Relaxed structures from a DFT study of these cases:
- a 2-atom Ni cluster on TiN(111), with a full layer of O in the places of the next N
- a single Ni adatom on TiN(111), with a full layer of O in the places of the next N
- a 3-atom Ni cluster on TiN(111), with a full layer of O in the places of the next N
- a 4-atom Ni cluster on TiN(111), with a full layer of O in the places of the next N
- a 5-atom Ni cluster on TiN(111), with a full layer of O in the places of the next N
- a 6-atom Ni cluster on TiN(111), with a full layer of O in the places of the next N

They can include metastable forms and reference structures, such as a clean host or a free molecule. Learned potentials proposed many of the starting structures, and made any amorphous part.

A slab (N36Ni2O24Ti48, net moment 2.4 μB), relaxed in RPBE with the first 48 atoms held:
110
Lattice="10.3475 0 0 -5.1737 8.9612 0 0 0 27.7" pbc="T T F"
O 1.725 0 2
O 6.898 0 2
O -0.862 1.494 2
O 4.311 1.494 2
O 1.725 2.987 2
O 6.898 2.987 2
O -0.862 4.481 2
O 4.311 4.481 2
O -3.449 5.974 2
O 1.725 5.974 2
O -0.862 7.468 2
O 4.311 7.468 2
Ti 3.449 0 2.95
Ti 8.623 0 2.95
Ti 0.862 1.494 2.95
Ti 6.036 1.494 2.95
Ti -1.725 2.987 2.95
Ti 3.449 2.987 2.95
Ti 0.862 4.481 2.95
Ti 6.036 4.481 2.95
Ti -1.725 5.974 2.95
Ti 3.449 5.974 2.95
Ti -4.312 7.468 2.95
Ti 0.862 7.468 2.95
N 0 0 4.17
N 5.174 0 4.17
N 2.587 1.494 4.17
N 7.761 1.494 4.17
N 0 2.987 4.17
N 5.174 2.987 4.17
N -2.587 4.481 4.17
N 2.587 4.481 4.17
N 0 5.974 4.17
N 5.174 5.974 4.17
N -2.587 7.468 4.17
N 2.587 7.468 4.17
Ti 1.725 0 5.389
Ti 6.898 0 5.389
Ti -0.862 1.494 5.389
Ti 4.311 1.494 5.389
Ti 1.725 2.987 5.389
Ti 6.898 2.987 5.389
Ti -0.862 4.481 5.389
Ti 4.311 4.481 5.389
Ti -3.449 5.974 5.389
Ti 1.725 5.974 5.389
Ti -0.862 7.468 5.389
Ti 4.311 7.468 5.389
N 8.621 0.003 6.643
N 0.861 1.495 6.646
N 6.035 1.492 6.64
N -1.723 2.987 6.641
N 3.449 2.986 6.64
N 0.866 4.48 6.643
N 6.036 4.48 6.635
N -1.723 5.972 6.64
N 3.449 5.976 6.641
N 0.864 7.467 6.646
N 6.034 7.468 6.641
N -1.726 8.959 6.64
Ti 5.171 0.004 7.878
Ti 2.591 1.493 7.878
Ti 7.755 1.5 7.884
Ti -0.007 2.994 7.884
Ti 5.177 2.992 7.866
Ti 2.595 4.479 7.884
Ti 7.754 4.479 7.87
Ti -0.007 5.97 7.875
Ti 5.175 5.967 7.869
Ti -2.589 7.464 7.872
Ti 2.596 7.465 7.884
Ti 5.174 8.954 7.875
N 1.729 0.007 9.133
N -0.865 1.497 9.143
N 4.307 1.486 9.13
N 1.715 2.989 9.135
N 6.904 2.98 9.125
N -0.86 4.479 9.137
N 4.302 4.482 9.125
N -3.446 5.979 9.116
N 1.729 5.973 9.143
N -0.859 7.475 9.133
N 4.309 7.469 9.137
N 1.731 8.954 9.135
Ti 6.028 4.467 10.266
Ti 8.617 0.025 10.418
Ti 0.86 1.502 10.399
Ti 6.031 1.474 10.352
Ti -1.725 3 10.398
Ti 3.435 2.973 10.351
Ti 0.886 4.489 10.418
Ti -1.704 5.974 10.355
Ti 3.46 5.981 10.4
Ti -4.322 7.485 10.354
Ti 0.87 7.471 10.395
Ti -1.738 8.938 10.42
O -0.001 0.005 11.36
O 2.586 1.484 11.364
O 7.755 1.501 11.369
O 0.001 2.994 11.365
O -2.594 4.522 11.45
O 2.596 4.479 11.369
O 0.004 5.975 11.361
O 5.213 5.989 11.449
O -2.593 7.457 11.375
O 2.593 7.472 11.365
O -0.008 8.957 11.364
O 5.154 2.954 11.452
Ni 6.427 5.157 12.824
Ni 5.329 3.258 13.309

A slab (N36Ni2O24Ti48, net moment 2.8 μB), relaxed in RPBE with the first 48 atoms held:
110
Lattice="10.3475 0 0 -5.1737 8.9612 0 0 0 27.7" pbc="T T F"
O 1.725 0 2
O 6.898 0 2
O -0.862 1.494 2
O 4.311 1.494 2
O 1.725 2.987 2
O 6.898 2.987 2
O -0.862 4.481 2
O 4.311 4.481 2
O -3.449 5.974 2
O 1.725 5.974 2
O -0.862 7.468 2
O 4.311 7.468 2
Ti 3.449 0 2.95
Ti 8.623 0 2.95
Ti 0.862 1.494 2.95
Ti 6.036 1.494 2.95
Ti -1.725 2.987 2.95
Ti 3.449 2.987 2.95
Ti 0.862 4.481 2.95
Ti 6.036 4.481 2.95
Ti -1.725 5.974 2.95
Ti 3.449 5.974 2.95
Ti -4.312 7.468 2.95
Ti 0.862 7.468 2.95
N 0 0 4.17
N 5.174 0 4.17
N 2.587 1.494 4.17
N 7.761 1.494 4.17
N 0 2.987 4.17
N 5.174 2.987 4.17
N -2.587 4.481 4.17
N 2.587 4.481 4.17
N 0 5.974 4.17
N 5.174 5.974 4.17
N -2.587 7.468 4.17
N 2.587 7.468 4.17
Ti 1.725 0 5.389
Ti 6.898 0 5.389
Ti -0.862 1.494 5.389
Ti 4.311 1.494 5.389
Ti 1.725 2.987 5.389
Ti 6.898 2.987 5.389
Ti -0.862 4.481 5.389
Ti 4.311 4.481 5.389
Ti -3.449 5.974 5.389
Ti 1.725 5.974 5.389
Ti -0.862 7.468 5.389
Ti 4.311 7.468 5.389
N 3.449 0 6.64
N 8.625 0 6.637
N 0.865 1.493 6.642
N 6.035 1.495 6.637
N -1.725 2.987 6.64
N 3.448 2.99 6.642
N 0.861 4.479 6.642
N 6.034 4.482 6.642
N -1.726 5.972 6.642
N 3.449 5.974 6.64
N -4.308 7.468 6.642
N 0.862 7.466 6.637
Ti 5.175 0 7.866
Ti 10.345 0 7.871
Ti 2.593 1.492 7.879
Ti 7.76 1.491 7.866
Ti -0.003 2.983 7.875
Ti 5.176 2.983 7.873
Ti 2.584 4.486 7.877
Ti 7.758 4.476 7.876
Ti 0.002 5.977 7.873
Ti 5.171 5.978 7.875
Ti -2.58 7.469 7.878
Ti 2.586 7.469 7.867
N 1.731 0 9.139
N 6.898 0 9.113
N -0.858 1.501 9.13
N 4.304 1.494 9.13
N 1.724 2.987 9.138
N 6.903 2.995 9.129
N -0.865 4.475 9.14
N 4.309 4.487 9.14
N -3.45 5.974 9.138
N 1.729 5.966 9.13
N -0.87 7.468 9.131
N 4.315 7.461 9.13
Ti 8.64 0.001 10.329
Ti 6.026 1.514 10.319
Ti 0.851 7.449 10.319
Ti 3.462 0 10.402
Ti 0.869 1.49 10.4
Ti 3.451 2.997 10.4
Ti 8.612 2.971 10.405
Ti 0.854 4.477 10.4
Ti 6.027 4.487 10.402
Ti -1.723 5.967 10.4
Ti 3.437 5.992 10.405
Ti -4.305 7.474 10.398
O 0.002 0.001 11.355
O 5.221 0.001 11.423
O 2.593 1.496 11.362
O 7.742 1.454 11.414
O -0.004 2.98 11.361
O 5.173 2.991 11.354
O 2.583 4.487 11.361
O 7.756 4.475 11.36
O -0.002 5.971 11.354
O 5.17 5.981 11.361
O -2.581 7.466 11.362
O 2.568 7.508 11.414
Ni 6.801 0.002 12.805
Ni 1.007 8.949 14.926

A slab (N36Ni3O24Ti48, net moment 3.7 μB), relaxed in r2SCAN+rVV10 with the first 48 atoms held:
111
Lattice="10.3475 0 0 -5.1737 8.9612 0 0 0 27.7" pbc="T T F"
O 1.725 0 2
O 6.898 0 2
O -0.862 1.494 2
O 4.311 1.494 2
O 1.725 2.987 2
O 6.898 2.987 2
O -0.862 4.481 2
O 4.311 4.481 2
O -3.449 5.974 2
O 1.725 5.974 2
O -0.862 7.468 2
O 4.311 7.468 2
Ti 3.449 0 2.95
Ti 8.623 0 2.95
Ti 0.862 1.494 2.95
Ti 6.036 1.494 2.95
Ti -1.725 2.987 2.95
Ti 3.449 2.987 2.95
Ti 0.862 4.481 2.95
Ti 6.036 4.481 2.95
Ti -1.725 5.974 2.95
Ti 3.449 5.974 2.95
Ti -4.312 7.468 2.95
Ti 0.862 7.468 2.95
N 0 0 4.17
N 5.174 0 4.17
N 2.587 1.494 4.17
N 7.761 1.494 4.17
N 0 2.987 4.17
N 5.174 2.987 4.17
N -2.587 4.481 4.17
N 2.587 4.481 4.17
N 0 5.974 4.17
N 5.174 5.974 4.17
N -2.587 7.468 4.17
N 2.587 7.468 4.17
Ti 1.725 0 5.389
Ti 6.898 0 5.389
Ti -0.862 1.494 5.389
Ti 4.311 1.494 5.389
Ti 1.725 2.987 5.389
Ti 6.898 2.987 5.389
Ti -0.862 4.481 5.389
Ti 4.311 4.481 5.389
Ti -3.449 5.974 5.389
Ti 1.725 5.974 5.389
Ti -0.862 7.468 5.389
Ti 4.311 7.468 5.389
N 8.623 0.003 6.609
N 0.859 1.494 6.609
N 6.032 1.492 6.609
N -1.727 2.99 6.608
N 3.449 2.983 6.609
N 0.865 4.482 6.609
N 6.035 4.479 6.607
N -1.724 5.973 6.607
N 3.453 5.973 6.609
N -4.313 7.468 6.607
N 0.865 7.465 6.609
N -1.727 8.957 6.608
Ti 2.582 1.485 7.816
Ti 7.756 1.498 7.817
Ti -0.004 2.992 7.817
Ti 5.175 2.989 7.83
Ti 2.593 4.479 7.817
Ti 7.754 4.489 7.828
Ti -0.004 5.973 7.829
Ti 5.184 5.973 7.827
Ti -2.593 7.457 7.825
Ti 2.594 7.466 7.817
Ti -0.005 8.953 7.816
Ti 5.174 8.957 7.829
N 1.727 0.011 9.055
N 6.898 0 9.064
N -0.857 1.484 9.058
N 4.316 1.502 9.058
N 1.724 2.986 9.065
N 6.901 2.976 9.055
N -0.854 4.472 9.055
N 4.3 4.477 9.055
N -3.449 5.974 9.059
N 1.714 5.974 9.058
N -0.854 7.475 9.055
N 4.3 7.471 9.055
Ti 6.025 4.462 10.216
Ti -1.704 5.974 10.215
Ti -4.322 7.486 10.215
Ti 3.464 0.026 10.255
Ti 0.865 1.492 10.314
Ti 6.04 1.499 10.313
Ti -1.71 2.963 10.253
Ti 3.451 2.993 10.313
Ti 0.857 4.482 10.315
Ti 3.421 5.975 10.253
Ti 0.859 7.47 10.314
Ti 3.453 8.958 10.314
O -0.001 0.001 11.25
O 2.585 1.494 11.244
O 7.759 1.491 11.244
O 0.002 2.987 11.244
O 2.586 4.478 11.244
O 0.001 5.974 11.25
O 2.586 7.47 11.244
O 0.001 8.96 11.244
O 5.172 2.985 11.25
O -2.571 4.455 11.316
O 5.143 5.975 11.316
O -2.571 7.495 11.316
Ni -2.794 4.842 13.12
Ni 5.59 5.975 13.12
Ni -2.794 7.109 13.12

A slab (N36Ni3O24Ti48, net moment 3.1 μB), relaxed in r2SCAN+rVV10 with the first 48 atoms held:
111
Lattice="10.3475 0 0 -5.1737 8.9612 0 0 0 27.7" pbc="T T F"
O 1.725 0 2
O 6.898 0 2
O -0.862 1.494 2
O 4.311 1.494 2
O 1.725 2.987 2
O 6.898 2.987 2
O -0.862 4.481 2
O 4.311 4.481 2
O -3.449 5.974 2
O 1.725 5.974 2
O -0.862 7.468 2
O 4.311 7.468 2
Ti 3.449 0 2.95
Ti 8.623 0 2.95
Ti 0.862 1.494 2.95
Ti 6.036 1.494 2.95
Ti -1.725 2.987 2.95
Ti 3.449 2.987 2.95
Ti 0.862 4.481 2.95
Ti 6.036 4.481 2.95
Ti -1.725 5.974 2.95
Ti 3.449 5.974 2.95
Ti -4.312 7.468 2.95
Ti 0.862 7.468 2.95
N 0 0 4.17
N 5.174 0 4.17
N 2.587 1.494 4.17
N 7.761 1.494 4.17
N 0 2.987 4.17
N 5.174 2.987 4.17
N -2.587 4.481 4.17
N 2.587 4.481 4.17
N 0 5.974 4.17
N 5.174 5.974 4.17
N -2.587 7.468 4.17
N 2.587 7.468 4.17
Ti 1.725 0 5.389
Ti 6.898 0 5.389
Ti -0.862 1.494 5.389
Ti 4.311 1.494 5.389
Ti 1.725 2.987 5.389
Ti 6.898 2.987 5.389
Ti -0.862 4.481 5.389
Ti 4.311 4.481 5.389
Ti -3.449 5.974 5.389
Ti 1.725 5.974 5.389
Ti -0.862 7.468 5.389
Ti 4.311 7.468 5.389
N 8.625 0.003 6.607
N 0.867 1.495 6.61
N 6.035 1.494 6.603
N -1.722 2.988 6.608
N 3.448 2.989 6.608
N 0.86 4.479 6.611
N 6.035 4.482 6.608
N -1.728 5.971 6.61
N 3.448 5.977 6.607
N -4.31 7.468 6.611
N 0.859 7.468 6.607
N -1.726 8.959 6.608
Ti 5.172 0.007 7.816
Ti 10.342 0.005 7.818
Ti 2.596 1.495 7.829
Ti 7.756 1.498 7.815
Ti -0.003 2.982 7.83
Ti 5.176 2.983 7.817
Ti 2.586 4.486 7.819
Ti 7.754 4.473 7.829
Ti -0.002 5.98 7.817
Ti 5.169 5.976 7.821
Ti -2.581 7.467 7.829
Ti 2.584 7.473 7.81
N 1.728 8.956 9.04
N 1.729 0.002 9.07
N -0.862 1.496 9.064
N 4.302 1.492 9.051
N 1.714 2.988 9.061
N 6.905 2.995 9.053
N -0.865 4.479 9.069
N 4.309 4.489 9.054
N -3.444 5.983 9.063
N 1.73 5.968 9.059
N -0.862 7.468 9.064
N 4.316 7.46 9.058
Ti 6.027 1.508 10.181
Ti 3.426 2.999 10.249
Ti 3.471 0.001 10.302
Ti 0.883 1.486 10.318
Ti 8.617 2.972 10.303
Ti 0.859 4.47 10.311
Ti 6.04 4.507 10.262
Ti -1.726 5.956 10.317
Ti 3.442 5.993 10.324
Ti 0.858 7.446 10.257
Ti -4.294 7.468 10.309
Ti 3.476 8.955 10.255
O 2.602 1.498 11.245
O 0 2.98 11.239
O 2.585 4.494 11.237
O 7.754 4.472 11.241
O 0.002 5.971 11.233
O 5.164 5.984 11.237
O -2.578 7.465 11.238
O -5.171 8.96 11.234
O 7.748 1.44 11.299
O 5.144 3.039 11.303
O 2.578 7.485 11.251
O 0.051 8.944 11.303
Ni 6.527 0.702 12.692
Ni 5.318 2.538 13.098
Ni 6.664 1.778 14.653

A slab (N36Ni3O24Ti48, net moment 3.3 μB), relaxed in r2SCAN+rVV10 with the first 48 atoms held:
111
Lattice="10.3475 0 0 -5.1737 8.9612 0 0 0 27.7" pbc="T T F"
O 1.725 0 2
O 6.898 0 2
O -0.862 1.494 2
O 4.311 1.494 2
O 1.725 2.987 2
O 6.898 2.987 2
O -0.862 4.481 2
O 4.311 4.481 2
O -3.449 5.974 2
O 1.725 5.974 2
O -0.862 7.468 2
O 4.311 7.468 2
Ti 3.449 0 2.95
Ti 8.623 0 2.95
Ti 0.862 1.494 2.95
Ti 6.036 1.494 2.95
Ti -1.725 2.987 2.95
Ti 3.449 2.987 2.95
Ti 0.862 4.481 2.95
Ti 6.036 4.481 2.95
Ti -1.725 5.974 2.95
Ti 3.449 5.974 2.95
Ti -4.312 7.468 2.95
Ti 0.862 7.468 2.95
N 0 0 4.17
N 5.174 0 4.17
N 2.587 1.494 4.17
N 7.761 1.494 4.17
N 0 2.987 4.17
N 5.174 2.987 4.17
N -2.587 4.481 4.17
N 2.587 4.481 4.17
N 0 5.974 4.17
N 5.174 5.974 4.17
N -2.587 7.468 4.17
N 2.587 7.468 4.17
Ti 1.725 0 5.389
Ti 6.898 0 5.389
Ti -0.862 1.494 5.389
Ti 4.311 1.494 5.389
Ti 1.725 2.987 5.389
Ti 6.898 2.987 5.389
Ti -0.862 4.481 5.389
Ti 4.311 4.481 5.389
Ti -3.449 5.974 5.389
Ti 1.725 5.974 5.389
Ti -0.862 7.468 5.389
Ti 4.311 7.468 5.389
N 8.617 0.003 6.61
N 0.861 1.491 6.607
N 6.034 1.494 6.611
N 3.451 2.986 6.603
N 8.619 2.984 6.614
N 0.859 4.479 6.605
N 6.038 4.479 6.605
N -1.721 5.969 6.613
N 3.447 5.979 6.602
N -4.309 7.467 6.607
N 0.86 7.47 6.611
N -1.718 8.956 6.61
Ti 5.181 0 7.843
Ti 2.588 1.484 7.806
Ti 7.75 1.487 7.841
Ti 0 2.985 7.815
Ti 5.175 2.991 7.826
Ti 2.586 4.485 7.803
Ti 7.749 4.478 7.832
Ti 0.011 5.97 7.83
Ti 5.173 5.97 7.804
Ti -2.589 7.463 7.812
Ti 2.584 7.466 7.822
Ti 5.165 8.958 7.808
N 1.708 2.981 9.039
N 4.322 4.478 9.032
N 4.317 7.481 9.038
N 1.73 0.009 9.053
N 6.899 0 9.084
N -0.861 1.496 9.066
N 4.319 1.478 9.055
N 6.893 2.99 9.079
N -0.865 4.479 9.068
N -3.444 5.98 9.058
N 1.711 5.972 9.054
N -0.856 7.465 9.074
Ti 3.434 2.954 10.189
Ti 3.439 5.963 10.159
Ti 3.47 0.004 10.318
Ti 8.607 0.014 10.296
Ti 0.849 1.477 10.322
Ti 6.032 1.519 10.312
Ti -1.731 2.998 10.309
Ti 0.856 4.48 10.297
Ti 6.047 4.492 10.282
Ti -1.701 5.985 10.316
Ti -4.29 7.476 10.262
Ti 0.892 7.483 10.313
O 2.58 1.49 11.228
O 0.007 2.976 11.234
O -2.588 4.494 11.239
O 0.012 5.961 11.244
O -2.583 7.474 11.23
O -5.168 8.953 11.239
O 5.171 0.003 11.255
O 7.763 1.5 11.251
O 5.097 3.058 11.334
O 2.581 4.418 11.262
O 5.178 6.041 11.275
O 2.668 7.432 11.342
Ni 3.873 4.124 12.701
Ni 3.861 6.422 12.709
Ni 3.754 5.27 14.614

A slab (N36Ni3O24Ti48, net moment 3.5 μB), relaxed in RPBE with the first 48 atoms held:
111
Lattice="10.3475 0 0 -5.1737 8.9612 0 0 0 27.7" pbc="T T F"
O 1.725 0 2
O 6.898 0 2
O -0.862 1.494 2
O 4.311 1.494 2
O 1.725 2.987 2
O 6.898 2.987 2
O -0.862 4.481 2
O 4.311 4.481 2
O -3.449 5.974 2
O 1.725 5.974 2
O -0.862 7.468 2
O 4.311 7.468 2
Ti 3.449 0 2.95
Ti 8.623 0 2.95
Ti 0.862 1.494 2.95
Ti 6.036 1.494 2.95
Ti -1.725 2.987 2.95
Ti 3.449 2.987 2.95
Ti 0.862 4.481 2.95
Ti 6.036 4.481 2.95
Ti -1.725 5.974 2.95
Ti 3.449 5.974 2.95
Ti -4.312 7.468 2.95
Ti 0.862 7.468 2.95
N 0 0 4.17
N 5.174 0 4.17
N 2.587 1.494 4.17
N 7.761 1.494 4.17
N 0 2.987 4.17
N 5.174 2.987 4.17
N -2.587 4.481 4.17
N 2.587 4.481 4.17
N 0 5.974 4.17
N 5.174 5.974 4.17
N -2.587 7.468 4.17
N 2.587 7.468 4.17
Ti 1.725 0 5.389
Ti 6.898 0 5.389
Ti -0.862 1.494 5.389
Ti 4.311 1.494 5.389
Ti 1.725 2.987 5.389
Ti 6.898 2.987 5.389
Ti -0.862 4.481 5.389
Ti 4.311 4.481 5.389
Ti -3.449 5.974 5.389
Ti 1.725 5.974 5.389
Ti -0.862 7.468 5.389
Ti 4.311 7.468 5.389
N 8.623 0.003 6.642
N 0.859 1.494 6.642
N 6.033 1.493 6.642
N -1.727 2.991 6.642
N 3.45 2.984 6.642
N 0.865 4.483 6.642
N 6.036 4.48 6.641
N -1.724 5.974 6.641
N 3.454 5.974 6.642
N -4.312 7.468 6.641
N 0.865 7.466 6.642
N -1.727 8.957 6.642
Ti 2.584 1.488 7.872
Ti 7.758 1.499 7.873
Ti -0.003 2.992 7.873
Ti 5.176 2.99 7.885
Ti -2.593 4.49 7.884
Ti 2.593 4.481 7.873
Ti -0.004 5.974 7.885
Ti 5.184 5.974 7.884
Ti -2.592 7.458 7.884
Ti 2.593 7.467 7.873
Ti -5.172 8.958 7.885
Ti -0.004 8.956 7.872
N 1.726 0.01 9.13
N 6.898 0 9.137
N -0.859 1.488 9.132
N 4.314 1.499 9.132
N 1.725 2.987 9.137
N 6.899 2.978 9.13
N -0.854 4.475 9.13
N 4.303 4.477 9.13
N -3.449 5.974 9.137
N 1.718 5.974 9.132
N -0.855 7.474 9.13
N 4.303 7.472 9.13
Ti 6.029 4.469 10.323
Ti -1.711 5.975 10.323
Ti -4.318 7.48 10.323
Ti 3.46 0.018 10.353
Ti 0.865 1.492 10.405
Ti 6.039 1.498 10.405
Ti -1.714 2.97 10.352
Ti 3.451 2.992 10.405
Ti 0.858 4.482 10.406
Ti 3.429 5.975 10.352
Ti 0.859 7.469 10.405
Ti 3.452 8.959 10.406
O -0.004 0.007 11.371
O 5.177 -0.001 11.368
O 2.585 1.496 11.368
O 7.758 1.491 11.368
O 0.003 2.988 11.368
O 5.17 2.981 11.371
O 2.586 4.478 11.368
O 0.007 5.974 11.371
O 2.586 7.471 11.368
O -2.573 4.457 11.456
O 5.146 5.974 11.456
O -2.573 7.492 11.456
Ni -2.785 4.824 13.318
Ni 5.571 5.975 13.318
Ni -2.784 7.124 13.318

A slab (N36Ni3O24Ti48, net moment 3.1 μB), relaxed in RPBE with the first 48 atoms held:
111
Lattice="10.3475 0 0 -5.1737 8.9612 0 0 0 27.7" pbc="T T F"
O 1.725 0 2
O 6.898 0 2
O -0.862 1.494 2
O 4.311 1.494 2
O 1.725 2.987 2
O 6.898 2.987 2
O -0.862 4.481 2
O 4.311 4.481 2
O -3.449 5.974 2
O 1.725 5.974 2
O -0.862 7.468 2
O 4.311 7.468 2
Ti 3.449 0 2.95
Ti 8.623 0 2.95
Ti 0.862 1.494 2.95
Ti 6.036 1.494 2.95
Ti -1.725 2.987 2.95
Ti 3.449 2.987 2.95
Ti 0.862 4.481 2.95
Ti 6.036 4.481 2.95
Ti -1.725 5.974 2.95
Ti 3.449 5.974 2.95
Ti -4.312 7.468 2.95
Ti 0.862 7.468 2.95
N 0 0 4.17
N 5.174 0 4.17
N 2.587 1.494 4.17
N 7.761 1.494 4.17
N 0 2.987 4.17
N 5.174 2.987 4.17
N -2.587 4.481 4.17
N 2.587 4.481 4.17
N 0 5.974 4.17
N 5.174 5.974 4.17
N -2.587 7.468 4.17
N 2.587 7.468 4.17
Ti 1.725 0 5.389
Ti 6.898 0 5.389
Ti -0.862 1.494 5.389
Ti 4.311 1.494 5.389
Ti 1.725 2.987 5.389
Ti 6.898 2.987 5.389
Ti -0.862 4.481 5.389
Ti 4.311 4.481 5.389
Ti -3.449 5.974 5.389
Ti 1.725 5.974 5.389
Ti -0.862 7.468 5.389
Ti 4.311 7.468 5.389
N 8.624 0.003 6.64
N 0.866 1.494 6.643
N 6.035 1.495 6.636
N -1.723 2.987 6.641
N 3.449 2.989 6.641
N 0.86 4.479 6.644
N 6.035 4.482 6.64
N -1.727 5.971 6.643
N 3.448 5.977 6.64
N -4.309 7.469 6.644
N 0.859 7.468 6.64
N -1.725 8.96 6.641
Ti 5.172 0.007 7.874
Ti 10.342 0.005 7.872
Ti 2.593 1.495 7.881
Ti 7.755 1.497 7.873
Ti -0.004 2.982 7.884
Ti 5.175 2.984 7.872
Ti 2.587 4.484 7.874
Ti 7.755 4.475 7.881
Ti -0.002 5.98 7.871
Ti 5.17 5.975 7.875
Ti -2.581 7.469 7.883
Ti 2.584 7.472 7.867
N 1.729 0.001 9.142
N -0.862 1.495 9.138
N 4.303 1.492 9.126
N 1.715 2.987 9.134
N 6.903 2.994 9.128
N -0.865 4.477 9.142
N 4.308 4.488 9.127
N -3.445 5.982 9.135
N 1.728 5.967 9.131
N -0.863 7.468 9.139
N 4.316 7.461 9.131
N 1.727 8.956 9.115
Ti 6.031 1.502 10.287
Ti 3.432 2.996 10.344
Ti 3.468 8.954 10.348
Ti 3.471 0.002 10.399
Ti 0.88 1.485 10.411
Ti 8.615 2.971 10.398
Ti 0.859 4.471 10.404
Ti 6.037 4.499 10.351
Ti -1.725 5.957 10.411
Ti 3.443 5.988 10.414
Ti -4.298 7.467 10.402
Ti 0.86 7.451 10.352
O 7.743 1.443 11.438
O 2.595 1.496 11.367
O -0.002 2.98 11.365
O 5.143 3.039 11.446
O 2.584 4.491 11.363
O 7.756 4.475 11.365
O 0.001 5.97 11.36
O 5.166 5.983 11.362
O -2.579 7.466 11.364
O 2.583 7.475 11.37
O -5.171 8.958 11.36
O 0.052 8.952 11.437
Ni 6.491 0.775 12.916
Ni 5.306 2.674 13.329
Ni 6.354 1.665 15.01

A slab (N36Ni4O24Ti48, net moment 4 μB), relaxed in r2SCAN+rVV10 with the first 48 atoms held:
112
Lattice="10.3475 0 0 -5.1737 8.9612 0 0 0 27.7" pbc="T T F"
O 1.725 0 2
O 6.898 0 2
O -0.862 1.494 2
O 4.311 1.494 2
O 1.725 2.987 2
O 6.898 2.987 2
O -0.862 4.481 2
O 4.311 4.481 2
O -3.449 5.974 2
O 1.725 5.974 2
O -0.862 7.468 2
O 4.311 7.468 2
Ti 3.449 0 2.95
Ti 8.623 0 2.95
Ti 0.862 1.494 2.95
Ti 6.036 1.494 2.95
Ti -1.725 2.987 2.95
Ti 3.449 2.987 2.95
Ti 0.862 4.481 2.95
Ti 6.036 4.481 2.95
Ti -1.725 5.974 2.95
Ti 3.449 5.974 2.95
Ti -4.312 7.468 2.95
Ti 0.862 7.468 2.95
N 0 0 4.17
N 5.174 0 4.17
N 2.587 1.494 4.17
N 7.761 1.494 4.17
N 0 2.987 4.17
N 5.174 2.987 4.17
N -2.587 4.481 4.17
N 2.587 4.481 4.17
N 0 5.974 4.17
N 5.174 5.974 4.17
N -2.587 7.468 4.17
N 2.587 7.468 4.17
Ti 1.725 0 5.389
Ti 6.898 0 5.389
Ti -0.862 1.494 5.389
Ti 4.311 1.494 5.389
Ti 1.725 2.987 5.389
Ti 6.898 2.987 5.389
Ti -0.862 4.481 5.389
Ti 4.311 4.481 5.389
Ti -3.449 5.974 5.389
Ti 1.725 5.974 5.389
Ti -0.862 7.468 5.389
Ti 4.311 7.468 5.389
N 3.448 0 6.61
N 8.624 0.003 6.611
N 0.862 1.499 6.61
N 6.033 1.489 6.611
N 3.451 2.989 6.611
N 8.619 2.987 6.611
N 0.863 4.485 6.61
N 6.038 4.477 6.611
N -1.727 5.971 6.608
N 3.454 5.977 6.61
N -4.308 7.47 6.61
N 0.862 7.467 6.61
Ti 0.005 0.005 7.82
Ti 2.588 1.495 7.826
Ti 7.753 1.496 7.832
Ti -0.005 2.996 7.821
Ti 5.18 2.982 7.831
Ti -2.586 4.483 7.838
Ti 2.589 4.487 7.82
Ti -0.011 5.981 7.834
Ti 5.184 5.974 7.821
Ti -2.575 7.462 7.834
Ti 2.587 7.47 7.825
Ti -0.006 8.952 7.833
N 1.716 0.008 9.054
N 6.906 0.008 9.062
N -0.859 1.488 9.064
N 4.314 1.504 9.062
N 1.731 2.977 9.06
N 6.901 2.991 9.064
N -0.859 4.473 9.057
N 4.305 4.481 9.064
N 1.736 5.97 9.054
N 6.89 5.973 9.057
N -0.859 7.474 9.061
N 4.299 7.468 9.059
Ti 3.438 0.019 10.23
Ti -1.723 5.976 10.203
Ti 0.885 7.468 10.229
Ti 8.619 0.004 10.322
Ti 0.86 1.5 10.324
Ti 6.05 1.519 10.276
Ti 3.454 2.985 10.321
Ti 8.629 2.97 10.27
Ti 0.876 4.455 10.252
Ti 6.018 4.478 10.27
Ti 3.456 5.975 10.325
Ti 6.008 7.467 10.252
O -0.001 0.005 11.242
O 2.582 1.5 11.248
O 0.004 2.992 11.248
O 2.592 4.483 11.242
O 5.176 5.98 11.248
O 2.595 7.466 11.248
O 5.181 0.013 11.338
O 7.761 1.488 11.253
O 5.168 2.985 11.253
O 7.75 4.462 11.35
O 0.05 5.948 11.295
O -2.634 7.498 11.295
Ni -2.271 5.028 13.093
Ni -0.306 6.135 13.135
Ni -2.295 7.283 13.135
Ni -0.309 8.426 13.082
